Relaxed point defects in Sc4Fe3Co5 (P-6m2)

Each is one defect in a periodic cell, named by the atoms that it adds and removes. Nearby atoms may have rearranged, and its site needn't be the most stable one. Unless it was free, the lattice is the bulk crystal's, which may come from another functional.

One Sc vacancy (Co20Fe12Sc15, net moment 49.5 μB), relaxed in r2SCAN:
47
Lattice="-4.9409 0 8.0405 -4.9409 0 -8.0405 4.9409 -8.5579 0" pbc="T T T"
Co -4.97 -0.011 -6.052
Co -2.47 -4.283 -6.019
Co -0.056 -7.144 -4.028
Co -3.724 -4.999 -4.011
Co -1.217 -4.999 -4.011
Co -2.47 -2.839 -4.008
Co -3.752 -0.755 -4.022
Co -6.195 -0.725 -4.002
Sc -2.47 -7.131 -2.528
Sc -4.943 -2.856 -2.475
Sc 0.002 -2.856 -2.475
Co 0.01 -8.556 -2
Co -2.47 -4.275 -1.992
Sc -4.977 -5.73 -1.537
Sc 0.036 -5.73 -1.537
Sc -7.411 -1.423 -1.49
Sc -2.47 -1.381 -1.549
Fe -3.688 -7.832 -0.055
Fe -1.253 -7.832 -0.055
Fe -2.47 -5.728 -0.07
Fe 1.251 -7.836 -0.024
Fe 3.69 -7.836 -0.024
Fe 2.47 -5.721 0.004
Fe -6.166 -3.564 0.047
Fe -3.714 -3.562 0.009
Fe -1.227 -3.562 0.009
Fe 1.225 -3.564 0.047
Fe -4.938 -1.437 0.019
Fe -0.003 -1.437 0.019
Sc -4.737 -5.82 1.614
Sc -0.204 -5.82 1.614
Sc -2.47 -1.423 1.556
Sc -7.411 -1.195 1.631
Co -2.47 -4.25 1.998
Co -4.912 -0.011 1.988
Sc 2.47 -7.101 2.495
Sc -4.959 -2.866 2.529
Sc 0.018 -2.866 2.529
Co 0.056 -7.144 4.012
Co -3.716 -4.932 4.027
Co -1.225 -4.932 4.027
Co -6.13 -0.755 4.018
Co -3.687 -0.725 4.038
Co -2.47 -2.836 4.052
Sc -2.47 -7.132 5.083
Co -0.01 -8.556 6.04
Co -2.47 -4.287 6.081

One Fe vacancy (Co20Fe11Sc16, net moment 46.1 μB), relaxed in r2SCAN:
47
Lattice="-4.9409 0 8.0405 -4.9409 0 -8.0405 4.9409 -8.5579 0" pbc="T T T"
Co -4.922 -0.005 -6.055
Co -2.468 -4.276 -6.048
Co -0.012 -7.134 -4.021
Co -3.718 -4.988 -4.028
Co -1.226 -4.991 -4.031
Co -2.471 -2.849 -4.016
Co -6.173 -0.705 -4.031
Co -3.689 -0.726 -4.036
Sc -2.504 -7.103 -2.618
Sc 2.465 -7.14 -2.473
Sc 0.014 -2.864 -2.515
Sc -4.947 -2.843 -2.522
Co -2.462 -4.287 -1.998
Co -4.938 -0.01 -1.999
Sc -7.401 -1.408 -1.559
Sc -4.934 -5.705 -1.526
Sc -0.01 -5.722 -1.55
Sc -2.463 -1.437 -1.536
Fe 1.211 -7.865 0
Fe -3.699 -7.838 0
Fe 3.683 -7.835 0
Fe -2.475 -5.699 0
Fe 2.451 -5.717 0
Fe -1.212 -3.578 0
Fe 1.224 -3.559 0
Fe -6.176 -3.543 0
Fe -3.734 -3.549 0
Fe -4.936 -1.398 0
Fe 0.023 -1.442 0
Sc -4.934 -5.705 1.526
Sc -0.01 -5.722 1.55
Sc -2.463 -1.437 1.536
Sc -7.401 -1.408 1.559
Co -2.462 -4.287 1.998
Co -4.938 -0.01 1.999
Sc 2.465 -7.14 2.473
Sc 0.014 -2.864 2.515
Sc -4.947 -2.843 2.522
Sc -2.504 -7.103 2.618
Co -0.012 -7.134 4.021
Co -3.718 -4.988 4.028
Co -1.226 -4.991 4.031
Co -2.471 -2.849 4.016
Co -6.173 -0.705 4.031
Co -3.689 -0.726 4.036
Co -2.468 -4.276 6.048
Co -4.922 -0.005 6.055

One Co vacancy (Co19Fe12Sc16, net moment 46.5 μB), relaxed in r2SCAN:
47
Lattice="-4.9409 0 8.0405 -4.9409 0 -8.0405 4.9409 -8.5579 0" pbc="T T T"
Co 0 -8.553 -6.029
Co -2.489 -4.269 -6.024
Co 0.018 -7.104 -4.02
Co -3.648 -4.972 -4.02
Co -2.46 -2.914 -4.02
Co -6.153 -0.7 -4.02
Co -3.687 -0.726 -4.02
Sc -2.469 -7.122 -2.518
Sc 2.466 -7.128 -2.524
Sc -4.937 -2.858 -2.523
Sc -0.01 -2.859 -2.518
Co 0 -8.553 -2.011
Co -2.489 -4.269 -2.017
Sc -4.939 -5.711 -1.535
Sc 0.01 -5.711 -1.53
Sc -7.408 -1.43 -1.55
Sc -2.467 -1.425 -1.536
Fe -3.693 -7.842 -0.002
Fe -1.242 -7.841 0.002
Fe 1.248 -7.842 0.002
Fe 3.699 -7.841 -0.002
Fe -2.462 -5.722 -0.012
Fe 2.479 -5.722 0.012
Fe -6.16 -3.565 0.012
Fe -3.716 -3.561 0.01
Fe -1.219 -3.565 -0.012
Fe 1.225 -3.561 -0.01
Fe -4.938 -1.44 0.001
Fe 0.003 -1.44 -0.001
Sc -4.931 -5.711 1.53
Sc 0.002 -5.711 1.535
Sc -7.408 -1.425 1.536
Sc -2.467 -1.43 1.55
Co -2.476 -4.282 2.005
Co -4.939 -0.001 2.013
Sc -2.474 -7.128 2.524
Sc 2.472 -7.122 2.518
Sc -4.951 -2.859 2.518
Sc 0.004 -2.858 2.523
Co 0.005 -7.086 4.02
Co -3.723 -5.019 4.02
Co -1.22 -4.999 4.02
Co -2.472 -2.88 4.02
Co -6.213 -0.74 4.02
Co -3.711 -0.711 4.02
Co -2.476 -4.282 6.035
Co -4.939 -0.001 6.028
